Relaxed structures from a DFT study of the 180° domain wall on (11-20) in wurtzite Al0.500Sc0.250Ga0.250N

They can include metastable forms and reference structures, such as a clean host or a free molecule. Learned potentials proposed many of the starting structures, and made any amorphous part.

The alloy with the wall at one place (60 Al, 30 Ga, 120 N and 30 Sc atoms), relaxed in r2SCAN+rVV10:
240
Lattice="10.1876 0 0.0048 0 11.1895 0.0067 0.0111 2.811 24.3134" pbc="T T T"
N 7.915 3.098 0.776
Al 7.392 4.914 0.844
Sc 10.076 8.643 0.812
Al 4.83 8.682 0.844
N 2.859 8.825 0.778
Sc 7.604 10.531 0.836
Al 2.247 10.603 0.836
N 0.267 10.667 0.835
Ga 9.916 3.044 0.857
N 2.812 3.088 0.872
Ga 4.805 3.223 0.93
Al 2.244 4.868 0.903
N 5.489 5.031 0.874
N 7.969 8.532 0.864
N 5.518 10.382 0.868
N 0.33 4.855 0.974
N 0.416 2.053 2.321
N 2.811 0.288 2.42
Al 2.286 2.125 2.409
Ga 7.357 2.213 2.428
N 2.979 5.698 2.406
Al 4.839 5.839 2.441
N 7.985 5.844 2.412
N 0.413 7.563 2.445
Ga 7.291 7.685 2.447
Sc 4.897 0.299 2.453
Al 9.958 0.33 2.474
N 5.413 2.309 2.517
Al 9.909 5.83 2.451
Sc 2.468 7.699 2.477
N 5.255 7.72 2.468
N 8.022 0.347 2.625
Sc 10.018 3.053 4.001
N 7.953 3.16 4.006
Ga 2.305 4.913 4.04
N 5.363 4.94 4.024
N 0.376 5.004 3.986
Sc 9.935 8.697 4.03
N 0.401 10.673 4.043
N 2.841 3.011 4.051
Al 4.769 3.12 4.086
Ga 7.328 4.981 4.061
Al 4.859 8.714 4.115
N 7.829 8.654 4.077
Al 7.38 10.514 4.124
Al 2.294 10.607 4.063
N 2.952 8.823 4.167
N 5.482 10.505 4.172
Ga 4.816 5.88 5.642
N 2.909 11.503 5.623
N 0.426 2.038 5.67
Al 2.328 2.125 5.673
N 5.262 2.147 5.667
Sc 7.364 2.117 5.663
N 2.838 5.864 5.696
N 7.869 5.934 5.709
Sc 9.969 5.905 5.714
N 5.397 7.745 5.658
Al 7.299 7.748 5.682
N 0.417 7.817 5.696
Ga 2.344 7.786 5.698
N 8.07 11.328 5.686
Al 4.803 11.468 5.654
Al 9.969 11.465 5.672
N 5.499 10.548 7.136
Al 4.774 3.119 7.244
N 5.463 4.875 7.171
N 7.903 8.676 7.238
Al 7.392 10.497 7.232
N 2.825 3.124 7.28
N 7.972 3.181 7.312
Al 2.293 4.979 7.309
Al 7.363 4.966 7.274
Ga 4.823 8.723 7.267
Ga 2.289 10.604 7.254
N 0.331 10.692 7.305
Sc 10.045 3.06 7.353
N 2.837 8.692 7.35
Sc 9.984 8.718 7.386
N 0.415 5.04 7.471
N 2.875 5.904 8.837
N 2.962 11.581 8.788
Al 2.326 2.138 8.872
Ga 7.371 2.228 8.89
N 5.406 2.345 8.863
Sc 4.941 5.894 8.898
N 7.947 5.877 8.899
Al 2.293 7.72 8.914
Ga 7.394 7.774 8.89
N 5.461 7.9 8.912
N 7.9 11.43 8.871
Sc 5.013 11.502 8.891
Al 9.876 11.454 8.923
N 0.445 1.97 8.966
Al 9.922 5.943 8.981
N 0.391 7.712 9.097
N 8.02 3.191 10.429
Ga 2.27 4.964 10.45
N 2.999 8.661 10.368
N 2.776 3.019 10.538
Al 7.423 4.958 10.525
N 0.34 5.125 10.544
Al 4.871 8.69 10.507
N 8.014 8.66 10.529
N 0.224 10.485 10.489
Al 7.415 10.476 10.517
Sc 2.318 10.579 10.473
Ga 4.79 3.122 10.561
Sc 10.083 3.109 10.567
N 5.532 4.922 10.639
Al 9.922 8.645 10.613
N 5.509 10.452 10.652
N 2.958 5.801 12.004
N 8.026 11.396 11.996
N 5.397 2.141 12.124
Sc 7.496 2.161 12.121
Al 4.85 5.842 12.095
N 8.027 5.83 12.115
Al 9.954 5.95 12.115
Ga 7.369 7.647 12.087
N 5.316 7.686 12.063
Sc 2.454 7.753 12.113
Al 9.925 11.413 12.08
N 0.319 1.989 12.227
Al 2.272 2.052 12.181
N 0.306 7.762 12.198
N 2.893 11.492 12.238
Ga 4.88 11.487 12.164
N 10.117 4.826 13.663
N 4.956 4.912 13.713
N 10.075 10.523 13.722
N 2.327 2.918 13.845
Al 0.409 2.993 13.811
Ga 5.528 3.102 13.836
Sc 2.85 4.882 13.82
Al 8.155 4.903 13.802
N 7.411 8.534 13.804
Ga 5.453 8.7 13.772
Al 0.478 8.775 13.801
Sc 7.962 10.502 13.839
N 2.39 8.808 13.917
Al 3.011 10.575 13.89
N 4.977 10.585 13.907
N 7.513 3.163 13.953
N 9.929 2.12 15.329
N 4.819 7.806 15.324
N 10.044 7.925 15.348
Ga 0.458 11.489 15.298
Al 3.012 2.14 15.405
N 4.917 2.182 15.436
N 7.697 5.835 15.404
Sc 0.328 5.94 15.408
Sc 5.55 5.89 15.381
Al 2.949 7.836 15.427
Ga 8.112 7.757 15.422
N 2.431 11.531 15.405
Al 8.044 2.194 15.472
Al 5.508 11.572 15.463
N 7.38 11.62 15.519
N 2.438 6.001 15.569
N 2.477 3.117 16.947
N 9.973 10.551 16.87
Sc 0.391 3.1 17.047
Al 5.542 3.082 17.028
Sc 5.442 8.738 17.03
Ga 0.466 8.754 16.977
N 2.449 8.848 16.957
Ga 8.042 10.582 17.028
Al 2.998 10.663 16.984
N 4.901 10.749 17.045
N 7.487 3.123 17.069
Al 3.01 4.933 17.056
N 4.915 4.857 17.072
Al 8.074 4.956 17.069
N 9.933 5.03 17.134
N 7.545 8.664 17.079
N 2.385 11.565 18.507
Ga 3.031 2.205 18.608
N 5.009 2.179 18.603
N 2.292 5.683 18.636
Al 0.406 5.842 18.649
Ga 5.546 5.813 18.642
N 7.514 5.937 18.613
Al 8.162 7.76 18.643
Sc 0.324 11.501 18.596
Al 5.564 11.566 18.621
Al 8.019 2.197 18.674
N 4.856 7.623 18.666
Sc 2.795 7.689 18.667
N 10.132 7.745 18.652
N 7.511 11.52 18.693
N 9.89 2.233 18.775
Al 5.523 3.045 20.197
N 7.423 3.065 20.249
N 4.932 4.821 20.196
Ga 8.063 4.94 20.237
N 10.014 4.885 20.156
N 7.612 8.7 20.225
N 4.988 10.675 20.176
N 2.311 3.036 20.282
Al 0.401 3.101 20.258
Ga 2.99 4.88 20.255
Al 0.401 8.685 20.284
Sc 5.524 8.705 20.276
N 10.008 10.484 20.309
Sc 2.918 10.619 20.265
Al 8.091 10.559 20.267
N 2.311 8.638 20.45
N 4.818 13.324 21.693
Sc 0.457 5.863 21.835
Al 8.085 7.757 21.826
N 9.945 7.757 21.75
Ga 5.539 11.525 21.849
N 7.508 11.547 21.822
Ga 0.417 11.578 21.825
Al 8.085 13.399 21.825
N 2.584 5.912 21.944
Sc 5.427 5.915 21.911
N 7.551 5.938 21.873
Al 2.94 13.388 21.873
N 10 13.45 21.875
Al 3.001 7.788 21.999
N 4.878 7.898 22.044
N 2.35 11.616 21.979
N 7.505 3.179 23.321
N 10.004 10.612 23.32
Sc 5.416 3.067 23.433
Al 8.074 4.96 23.421
N 7.534 8.652 23.44
Ga 8.048 10.536 23.414
Al 0.431 3.149 23.455
N 2.409 3.163 23.463
N 9.986 4.883 23.503
Al 2.997 4.971 23.543
Sc 0.308 8.682 23.466
Al 5.565 8.773 23.525
Ga 2.969 10.548 23.467
N 4.989 10.568 23.502
N 4.897 4.998 23.637
N 2.423 8.67 23.572

The alloy with the wall at one place (60 Al, 30 Ga, 120 N and 30 Sc atoms), relaxed in r2SCAN+rVV10:
240
Lattice="10.1876 0 -0.0127 0 11.1895 0.0041 -0.0305 2.8055 24.3028" pbc="T T T"
N 0.25 4.831 0.702
N 5.411 4.876 0.725
N 2.947 2.892 0.813
Ga 4.903 3.03 0.85
Sc 2.36 4.836 0.829
Al 9.999 8.677 0.826
Ga 4.804 8.759 0.782
N 0.26 10.494 0.795
Al 9.863 3.048 0.858
Al 7.353 4.908 0.869
N 8.108 8.522 0.866
N 2.819 8.789 0.926
Sc 7.525 10.478 0.878
Al 2.235 10.574 0.895
N 5.402 10.587 0.903
N 7.949 3.151 1.05
N 0.431 2.134 2.325
N 5.468 7.829 2.298
N 2.887 0.304 2.422
Al 4.797 0.343 2.427
Ga 9.946 0.311 2.388
Al 2.312 2.099 2.388
Sc 9.927 5.92 2.381
Ga 7.379 7.723 2.438
N 0.39 7.872 2.414
N 5.435 2.138 2.487
N 7.793 5.814 2.488
Sc 4.908 5.88 2.453
N 2.791 5.99 2.548
Al 2.277 7.836 2.471
N 8.009 0.434 2.561
Al 7.341 2.203 2.552
N 0.42 10.527 3.94
N 2.857 3.112 3.961
Sc 4.924 8.74 4.032
Ga 9.894 8.717 4.015
N 2.853 8.772 4.007
Al 2.315 10.581 3.982
N 5.397 10.748 4.038
Al 4.798 3.053 4.056
N 7.884 3.091 4.134
Sc 9.98 3.102 4.056
N 5.452 4.806 4.127
Al 7.33 4.903 4.114
Al 2.285 4.952 4.071
N 0.397 5.059 4.132
N 7.892 8.707 4.095
Ga 7.332 10.633 4.09
N 2.909 11.519 5.53
N 5.368 2.184 5.64
N 7.977 5.876 5.635
Al 9.876 5.887 5.645
Sc 9.907 11.467 5.624
Al 4.82 11.576 5.625
Ga 2.318 2.187 5.663
Al 7.29 2.18 5.685
N 2.888 5.719 5.675
Ga 4.83 5.755 5.682
N 5.511 7.579 5.651
Sc 2.256 7.699 5.677
Al 7.406 7.701 5.682
N 0.144 7.752 5.698
N 7.832 11.541 5.738
N 0.39 2.19 5.795
N 0.281 4.874 7.142
Al 4.813 3.032 7.233
N 7.999 3.043 7.237
N 5.39 10.689 7.215
Al 9.904 3.088 7.266
N 5.421 4.807 7.257
Ga 2.239 4.873 7.291
Ga 7.359 4.918 7.258
Sc 4.976 8.675 7.321
N 7.837 8.707 7.309
Al 9.806 8.689 7.259
N 0.256 10.457 7.311
Sc 2.341 10.565 7.308
Al 7.307 10.6 7.282
N 2.909 3.029 7.359
N 2.921 8.59 7.405
N 5.511 2.128 8.72
N 0.362 7.789 8.733
Al 7.377 2.172 8.802
Ga 9.862 11.548 8.812
N 0.307 2.245 8.902
Sc 4.823 5.903 8.929
N 7.815 5.944 8.902
Sc 9.936 5.856 8.852
Al 2.239 7.724 8.911
Ga 4.835 11.523 8.91
N 7.901 11.513 8.861
Al 2.232 2.206 8.964
N 2.695 5.869 8.971
Al 7.34 7.78 8.968
N 2.895 11.631 8.995
N 5.469 7.845 9.113
N 7.889 3.199 10.318
N 0.326 10.647 10.347
N 2.814 3.108 10.533
Sc 4.926 3.055 10.457
Al 9.846 3.142 10.463
Al 2.233 4.892 10.545
Al 7.33 5.001 10.473
N 7.957 8.641 10.518
N 2.756 8.65 10.532
Sc 10.069 8.696 10.482
N 5.345 10.523 10.533
Ga 7.355 10.468 10.451
Ga 2.295 10.586 10.483
N 0.326 4.859 10.553
N 5.43 4.994 10.62
Al 4.746 8.742 10.56
N 7.486 5.931 12.139
Sc 0.261 11.558 12.129
N 4.932 1.98 12.208
Al 2.956 2.145 12.177
Sc 7.843 2.22 12.179
N 9.931 2.331 12.163
Ga 0.383 5.861 12.202
N 2.392 5.865 12.183
Ga 5.496 6.019 12.248
Al 2.918 7.67 12.21
Al 8.061 7.717 12.196
N 4.83 7.841 12.225
Al 5.514 11.401 12.22
N 7.464 11.392 12.172
N 2.369 11.579 12.153
N 9.955 7.656 12.277
Al 0.407 3.12 13.748
N 9.973 4.865 13.688
N 7.388 8.642 13.719
N 9.991 10.366 13.731
N 2.411 3.098 13.778
Al 2.95 4.985 13.767
Ga 8.029 4.983 13.755
N 4.818 5.125 13.813
N 2.267 8.515 13.755
Al 0.38 8.588 13.773
Al 5.506 8.689 13.775
Sc 2.911 10.506 13.8
N 5.011 10.521 13.823
Ga 8.024 10.469 13.785
Sc 5.338 3.125 13.868
N 7.387 3.151 13.962
N 7.349 5.969 15.294
N 4.94 7.771 15.343
N 9.925 7.782 15.308
Al 2.915 2.164 15.441
Al 8.023 2.172 15.439
N 9.937 2.331 15.357
N 2.477 5.813 15.421
Sc 0.388 5.855 15.373
Al 5.451 5.944 15.374
Ga 2.979 7.711 15.394
Ga 7.998 7.786 15.368
Sc 0.271 11.514 15.398
Al 5.523 11.474 15.409
N 7.468 11.498 15.411
N 4.811 2.047 15.535
N 2.343 11.562 15.485
N 7.354 2.894 17.045
Al 5.471 3.01 17.008
Al 0.376 3.127 16.997
N 2.307 3.147 16.952
Al 3.019 4.935 17.007
N 4.991 4.909 16.983
Sc 7.856 4.917 16.999
N 9.915 4.874 17.009
Sc 0.302 8.703 17.047
N 2.404 8.674 17.007
Ga 5.516 8.67 16.972
N 4.976 10.546 16.983
Ga 3.004 10.553 17.021
Al 7.956 10.57 17.039
N 7.492 8.707 17.067
N 9.814 10.601 17.051
N 4.853 2.152 18.539
N 4.841 7.678 18.488
Ga 2.91 2.173 18.557
N 9.943 2.305 18.594
N 2.46 5.896 18.574
Al 5.456 5.91 18.594
Al 2.957 7.731 18.555
N 2.413 11.458 18.632
Ga 5.49 11.51 18.627
N 7.477 11.501 18.641
Al 8.041 13.336 18.625
Sc 0.356 5.855 18.685
N 7.369 5.994 18.704
Al 8.007 7.787 18.7
Sc 0.336 11.52 18.705
N 9.894 7.805 18.795
N 2.286 3.212 20.105
N 2.369 8.673 20.145
N 7.521 3.017 20.231
Al 0.356 3.094 20.223
Al 2.952 4.995 20.185
Ga 8.007 4.951 20.248
N 4.848 5.08 20.182
Sc 5.381 8.693 20.215
Al 2.934 10.547 20.198
Sc 5.446 3.086 20.264
N 9.936 4.838 20.331
Al 0.387 8.71 20.31
N 7.438 8.687 20.26
Ga 8.021 10.528 20.267
N 4.832 10.688 20.279
N 9.957 10.49 20.386
N 2.212 11.401 21.688
Ga 5.475 5.934 21.819
N 7.441 6.018 21.774
Ga 2.929 7.684 21.807
Al 8.024 7.811 21.836
Al 8.092 13.288 21.81
N 10.041 13.308 21.842
Sc 2.773 13.352 21.843
N 2.435 5.778 21.85
N 9.909 7.877 21.852
Al 0.355 11.443 21.883
Al 5.49 11.465 21.892
N 7.42 11.488 21.871
N 4.839 13.223 21.949
Sc 0.331 5.887 21.992
N 4.856 7.747 21.973
N 7.449 2.949 23.319
N 2.23 8.578 23.331
Al 2.998 4.867 23.446
N 4.98 4.888 23.416
Al 0.337 8.682 23.416
Al 5.491 8.703 23.447
Sc 2.773 10.518 23.437
N 4.912 10.502 23.419
Ga 8.045 10.471 23.442
Ga 5.469 3.012 23.451
Al 0.316 3.103 23.484
Sc 7.761 4.947 23.509
N 7.423 8.636 23.459
N 10.117 10.535 23.485
N 2.243 3.163 23.569
N 9.854 4.836 23.598

The alloy with the wall at one place (60 Al, 30 Ga, 120 N and 30 Sc atoms), relaxed in r2SCAN+rVV10:
240
Lattice="10.1876 0 0 0 11.1895 0 -0.0607 2.8145 24.3017" pbc="T T T"
N 0.256 4.832 0.7
N 5.415 4.878 0.723
N 2.951 2.893 0.813
Ga 4.907 3.032 0.848
Sc 2.366 4.837 0.827
Al 10.004 8.68 0.837
Ga 4.809 8.762 0.782
N 0.264 10.496 0.795
Al 9.867 3.05 0.871
Al 7.357 4.91 0.868
N 8.113 8.524 0.865
N 2.824 8.792 0.927
Sc 7.53 10.48 0.876
Al 2.239 10.576 0.896
N 5.407 10.59 0.901
N 7.954 3.154 1.051
N 0.434 2.137 2.327
N 5.472 7.834 2.3
N 2.891 0.306 2.423
Al 4.801 0.345 2.424
Ga 9.95 0.313 2.401
Al 2.314 2.1 2.387
Sc 4.915 5.884 2.449
Sc 9.929 5.924 2.387
Ga 7.383 7.726 2.437
N 0.395 7.874 2.413
N 5.44 2.141 2.485
N 7.795 5.817 2.487
N 2.798 5.993 2.544
Al 2.282 7.838 2.472
N 8.013 0.438 2.558
Al 7.347 2.207 2.554
N 0.424 10.528 3.94
N 2.858 3.114 3.959
Sc 4.928 8.744 4.035
Ga 9.899 8.719 4.027
N 2.856 8.772 4.011
Al 2.319 10.581 3.985
N 5.398 10.75 4.034
Al 4.802 3.055 4.052
N 7.89 3.095 4.139
Sc 9.985 3.107 4.071
N 5.457 4.807 4.124
Al 7.334 4.907 4.115
Al 2.291 4.957 4.066
N 0.402 5.067 4.124
N 7.896 8.711 4.094
Ga 7.334 10.637 4.087
N 2.908 11.516 5.536
N 5.373 2.185 5.633
N 7.979 5.883 5.633
Al 9.875 5.894 5.647
Sc 9.911 11.464 5.637
Al 4.818 11.579 5.62
Ga 2.313 2.18 5.652
Al 7.295 2.183 5.69
N 2.901 5.722 5.671
Ga 4.844 5.759 5.678
N 5.513 7.586 5.657
Sc 2.263 7.701 5.683
Al 7.409 7.706 5.679
N 0.151 7.761 5.702
N 7.835 11.542 5.734
N 0.384 2.186 5.797
N 0.286 4.858 7.106
Al 4.809 3.041 7.216
N 5.388 10.68 7.201
N 2.915 3.031 7.341
N 7.998 3.049 7.257
Al 9.901 3.085 7.29
N 5.438 4.807 7.255
Ga 2.233 4.859 7.266
Ga 7.384 4.927 7.279
Sc 4.977 8.673 7.335
N 7.849 8.716 7.306
Al 9.8 8.708 7.274
N 0.265 10.473 7.328
Sc 2.345 10.559 7.33
Al 7.3 10.606 7.278
N 2.921 8.58 7.426
N 5.442 2.131 8.701
N 0.31 7.824 8.739
Al 7.328 2.182 8.797
Sc 10.088 5.852 8.848
N 7.855 11.557 8.817
Ga 9.86 11.601 8.791
N 0.346 2.248 8.891
Al 2.275 2.171 8.92
Sc 4.791 5.921 8.887
N 7.909 5.921 8.897
Al 2.211 7.738 8.919
Al 7.4 7.728 8.924
Ga 4.863 11.523 8.884
N 2.583 5.867 8.966
N 2.886 11.603 9.011
N 5.512 7.791 9.069
N 7.42 3.189 10.406
N 9.926 10.652 10.425
Sc 5.314 3.098 10.507
Al 8.034 4.95 10.534
Ga 7.963 10.557 10.524
Al 0.436 3.13 10.606
N 2.407 3.123 10.595
N 9.955 4.857 10.646
Al 2.853 4.962 10.643
N 2.357 8.627 10.603
N 7.569 8.644 10.611
Sc 0.196 8.704 10.57
Ga 2.989 10.479 10.601
N 5 10.493 10.596
N 4.737 5.037 10.697
Al 5.583 8.711 10.665
Sc 7.988 2.221 12.141
N 7.43 5.888 12.091
Sc 0.375 11.505 12.11
N 2.428 11.531 12.128
N 4.856 1.987 12.174
Al 2.949 2.144 12.164
N 10.073 2.291 12.186
Ga 0.386 5.847 12.18
N 2.348 5.881 12.202
Ga 5.475 5.969 12.201
Al 2.947 7.707 12.161
Al 8.031 7.697 12.21
N 4.872 7.847 12.197
Al 5.495 11.411 12.193
N 7.402 11.416 12.166
N 9.894 7.642 12.29
N 9.972 4.855 13.706
Ga 8.023 4.965 13.742
N 2.277 8.51 13.746
N 7.385 8.639 13.734
N 9.99 10.367 13.724
Al 0.438 3.117 13.783
N 2.423 3.095 13.793
Sc 5.349 3.102 13.84
Al 2.95 4.982 13.786
N 4.821 5.108 13.813
Al 0.375 8.579 13.765
Al 5.505 8.685 13.788
Sc 2.933 10.496 13.826
N 5.022 10.524 13.827
Ga 8.014 10.476 13.77
N 7.411 3.116 13.918
N 7.355 5.958 15.279
N 4.939 7.762 15.345
N 9.93 7.784 15.319
Al 2.928 2.164 15.444
Al 8.028 2.167 15.428
N 9.942 2.326 15.382
N 2.475 5.812 15.429
Sc 0.385 5.853 15.372
Al 5.454 5.934 15.367
Ga 2.977 7.707 15.389
Ga 8.002 7.782 15.371
Sc 0.267 11.508 15.39
Al 5.535 11.472 15.409
N 7.48 11.493 15.409
N 4.825 2.046 15.527
N 2.341 11.565 15.49
N 7.36 2.894 17.034
Al 5.477 3.011 17.001
Al 0.382 3.125 17.002
N 2.315 3.147 16.956
Al 3.025 4.935 17.011
N 4.997 4.909 16.983
Sc 7.861 4.917 16.997
N 9.919 4.872 17.024
Sc 0.309 8.7 17.047
N 2.41 8.673 17.006
Ga 5.518 8.666 16.971
N 4.981 10.544 16.982
Ga 3.008 10.553 17.024
Al 7.963 10.564 17.036
N 7.495 8.701 17.068
N 9.82 10.596 17.061
N 4.86 2.152 18.534
N 4.845 7.678 18.489
Ga 2.917 2.173 18.559
N 9.947 2.304 18.609
N 2.465 5.896 18.577
Al 5.461 5.909 18.593
Al 2.962 7.731 18.555
N 2.419 11.458 18.633
Ga 5.495 11.508 18.625
N 7.483 11.5 18.636
Al 8.046 13.336 18.615
Sc 0.361 5.855 18.686
N 7.374 5.993 18.703
Al 8.012 7.786 18.701
Sc 0.34 11.518 18.702
N 9.899 7.804 18.808
N 2.292 3.212 20.106
N 2.374 8.674 20.145
N 7.525 3.017 20.226
Al 0.361 3.094 20.223
Al 2.957 4.996 20.187
Ga 8.012 4.95 20.247
N 4.853 5.079 20.182
Sc 5.387 8.693 20.214
Al 2.94 10.547 20.199
Sc 5.451 3.085 20.261
N 9.941 4.837 20.345
Al 0.392 8.711 20.309
N 7.444 8.688 20.26
Ga 8.026 10.529 20.265
N 4.838 10.689 20.278
N 9.963 10.491 20.397
N 2.217 11.402 21.688
Ga 5.48 5.935 21.817
N 7.446 6.018 21.773
Ga 2.934 7.685 21.806
Al 8.029 7.812 21.836
Al 8.097 13.289 21.807
Sc 2.778 13.352 21.844
N 2.439 5.779 21.851
N 9.914 7.878 21.863
Al 0.36 11.444 21.882
Al 5.495 11.466 21.892
N 7.425 11.489 21.869
N 4.843 13.224 21.948
N 10.046 13.309 21.855
Sc 0.335 5.887 21.992
N 4.861 7.748 21.972
N 7.454 2.95 23.316
N 2.235 8.58 23.33
Ga 5.474 3.013 23.448
Al 3.003 4.868 23.446
N 4.984 4.89 23.415
Al 0.343 8.684 23.414
Al 5.495 8.704 23.445
Sc 2.778 10.52 23.437
N 4.917 10.503 23.419
Ga 8.05 10.473 23.441
Al 0.32 3.104 23.483
Sc 7.764 4.949 23.509
N 7.428 8.637 23.458
N 10.122 10.536 23.497
N 2.247 3.164 23.569
N 9.857 4.837 23.611

The alloy with the wall at one place (60 Al, 30 Ga, 120 N and 30 Sc atoms), relaxed in r2SCAN+rVV10:
240
Lattice="10.1876 0 0 0 11.1895 0 -0.0607 2.8145 24.3017" pbc="T T T"
N 0.255 4.829 0.705
N 5.418 4.875 0.73
N 2.954 2.892 0.819
Sc 2.366 4.835 0.833
Al 10.004 8.677 0.844
Ga 4.811 8.76 0.786
N 0.266 10.494 0.801
Ga 4.91 3.03 0.857
Al 9.869 3.046 0.875
Al 7.36 4.907 0.874
N 8.113 8.523 0.87
N 2.825 8.79 0.932
Sc 7.533 10.479 0.884
Al 2.241 10.574 0.901
N 5.41 10.588 0.909
N 7.955 3.15 1.057
N 0.439 2.132 2.33
N 5.475 7.829 2.302
N 2.894 0.304 2.427
Al 4.804 0.343 2.434
Ga 9.953 0.31 2.408
Al 2.319 2.099 2.393
Sc 9.933 5.92 2.396
Ga 7.385 7.723 2.443
N 0.395 7.872 2.42
N 5.442 2.138 2.495
N 7.8 5.814 2.493
Sc 4.913 5.88 2.457
Al 2.283 7.837 2.475
N 8.016 0.433 2.57
Al 7.348 2.202 2.561
N 2.796 5.991 2.551
N 0.426 10.526 3.948
N 2.865 3.113 3.964
Sc 4.929 8.741 4.034
Ga 9.899 8.716 4.034
N 2.858 8.772 4.011
Al 2.321 10.581 3.988
N 5.403 10.749 4.046
Al 4.806 3.053 4.065
N 7.889 3.09 4.145
Sc 9.986 3.101 4.072
N 5.458 4.806 4.131
Al 7.335 4.902 4.119
Al 2.291 4.952 4.074
N 0.403 5.058 4.134
N 7.898 8.706 4.101
Ga 7.338 10.633 4.1
N 2.918 11.52 5.533
N 7.982 5.876 5.639
Sc 9.909 11.467 5.643
Al 4.829 11.577 5.635
Ga 2.327 2.189 5.663
N 5.376 2.184 5.654
Al 7.296 2.179 5.698
N 2.893 5.722 5.676
Ga 4.834 5.759 5.683
Al 9.881 5.884 5.659
N 5.515 7.583 5.653
N 0.148 7.749 5.707
Sc 2.259 7.699 5.681
Al 7.41 7.701 5.686
N 7.837 11.539 5.75
N 0.397 2.189 5.796
N 0.288 4.869 7.142
Al 4.827 3.035 7.248
N 5.403 10.694 7.227
N 8.003 3.04 7.253
Al 9.907 3.082 7.282
N 5.427 4.81 7.254
Ga 2.248 4.879 7.296
Ga 7.364 4.914 7.261
Sc 4.964 8.678 7.32
N 7.844 8.704 7.314
Al 9.814 8.687 7.281
N 0.249 10.458 7.32
Sc 2.336 10.568 7.307
Al 7.319 10.601 7.301
N 2.922 3.036 7.354
N 2.909 8.596 7.41
N 5.521 2.16 8.762
Al 7.4 2.183 8.84
N 0.357 7.797 8.76
Ga 9.872 11.531 8.849
N 0.319 2.229 8.891
Al 2.232 2.203 8.933
Sc 4.848 5.875 8.941
N 7.807 5.93 8.907
Sc 9.931 5.857 8.853
Al 2.248 7.731 8.927
Al 7.32 7.768 8.946
Ga 4.851 11.536 8.907
N 7.901 11.508 8.89
N 2.709 5.873 8.968
N 2.911 11.635 8.977
N 5.452 7.826 9.091
N 7.997 3.188 10.359
N 0.41 10.608 10.352
Sc 4.841 3.033 10.509
N 2.747 3.128 10.522
Al 9.913 3.127 10.488
Al 7.357 4.984 10.511
N 7.869 8.636 10.528
Sc 9.943 8.69 10.5
Ga 7.302 10.509 10.516
Ga 2.328 10.571 10.479
N 0.337 4.886 10.564
Al 2.211 4.94 10.564
N 2.836 8.63 10.555
Al 4.767 8.704 10.586
N 5.326 10.53 10.564
N 5.485 4.965 10.668
N 5.449 1.973 12.123
Sc 7.536 2.134 12.126
Al 2.23 2.222 12.09
N 0.272 2.303 12.12
N 2.804 5.852 12.109
N 7.893 5.942 12.054
Ga 9.882 5.876 12.071
Al 2.264 7.64 12.115
Al 7.289 7.734 12.093
N 5.362 7.828 12.147
N 8.026 11.35 12.094
Al 4.778 11.456 12.136
Sc 10.108 11.469 12.094
N 2.8 11.603 12.076
Ga 4.804 5.983 12.151
N 0.362 7.655 12.162
N 9.95 4.864 13.689
N 2.411 3.108 13.812
Sc 5.309 3.097 13.838
Al 0.404 3.153 13.799
Al 2.946 4.965 13.81
Ga 7.963 4.957 13.771
N 2.352 8.495 13.788
Al 0.438 8.564 13.795
Al 5.481 8.74 13.808
N 7.399 8.687 13.756
N -0.026 10.352 13.809
Sc 2.785 10.501 13.847
N 4.919 10.539 13.815
Ga 8.083 10.457 13.801
N 7.393 3.127 13.943
N 4.829 5.09 13.857
N 7.349 5.972 15.293
N 9.92 7.762 15.291
Al 8.014 2.177 15.432
N 9.923 2.353 15.382
Sc 0.379 5.841 15.351
N 2.468 5.816 15.435
Al 5.461 5.941 15.375
Ga 3.007 7.7 15.411
N 4.956 7.768 15.352
Ga 7.998 7.785 15.356
Sc 0.276 11.544 15.445
Al 5.511 11.471 15.38
N 7.478 11.492 15.394
N 4.816 2.045 15.531
Al 2.924 2.174 15.456
N 2.333 11.59 15.536
N 7.355 2.895 17.043
Al 5.472 3.012 17.004
Al 0.378 3.139 17.011
N 2.31 3.156 16.965
Al 3.023 4.94 17.019
N 4.994 4.913 16.992
Sc 7.858 4.919 17.004
N 9.915 4.883 17.025
Sc 0.3 8.694 17.031
N 2.404 8.676 17.013
Ga 5.527 8.669 16.98
N 4.988 10.547 16.976
Ga 3.014 10.554 17.038
Al 7.955 10.565 17.041
N 7.504 8.701 17.067
N 9.812 10.59 17.082
N 4.856 2.154 18.538
N 4.845 7.682 18.493
Ga 2.914 2.174 18.565
N 9.947 2.304 18.611
N 2.466 5.9 18.585
Al 5.46 5.911 18.6
Al 2.96 7.736 18.562
N 2.42 11.459 18.647
Ga 5.494 11.511 18.624
N 7.479 11.501 18.64
Al 8.043 13.336 18.621
Sc 0.363 5.859 18.687
N 7.375 5.996 18.709
Al 8.016 7.788 18.703
Sc 0.342 11.516 18.717
N 9.904 7.81 18.804
N 2.291 3.214 20.113
N 7.526 3.017 20.233
Al 0.361 3.095 20.228
Al 2.958 4.997 20.193
N 4.854 5.08 20.189
N 2.375 8.675 20.154
Sc 5.388 8.693 20.22
Al 2.942 10.548 20.209
Sc 5.451 3.085 20.265
N 9.942 4.839 20.346
Ga 8.012 4.951 20.251
Al 0.393 8.711 20.312
N 7.446 8.687 20.263
Ga 8.025 10.53 20.269
N 4.84 10.689 20.281
N 9.961 10.49 20.407
N 2.218 11.402 21.697
Ga 5.482 5.934 21.824
N 7.447 6.018 21.779
Ga 2.935 7.685 21.813
Al 8.031 7.812 21.84
Al 8.097 13.289 21.813
Sc 2.779 13.352 21.849
N 2.441 5.778 21.858
N 9.915 7.877 21.866
Al 0.36 11.444 21.891
Al 5.496 11.466 21.896
N 7.426 11.488 21.874
N 10.047 13.309 21.859
Sc 0.337 5.886 21.996
N 4.862 7.747 21.978
N 4.845 13.224 21.953
N 7.456 2.948 23.324
N 2.236 8.579 23.337
N 4.987 4.888 23.423
Al 0.343 8.682 23.419
Sc 2.78 10.518 23.443
N 4.919 10.502 23.423
Ga 8.051 10.472 23.446
Ga 5.476 3.011 23.455
Al 0.322 3.103 23.489
Al 3.006 4.867 23.452
Sc 7.764 4.948 23.514
N 7.43 8.636 23.463
Al 5.497 8.702 23.451
N 10.122 10.534 23.504
N 2.248 3.163 23.575
N 9.858 4.835 23.614
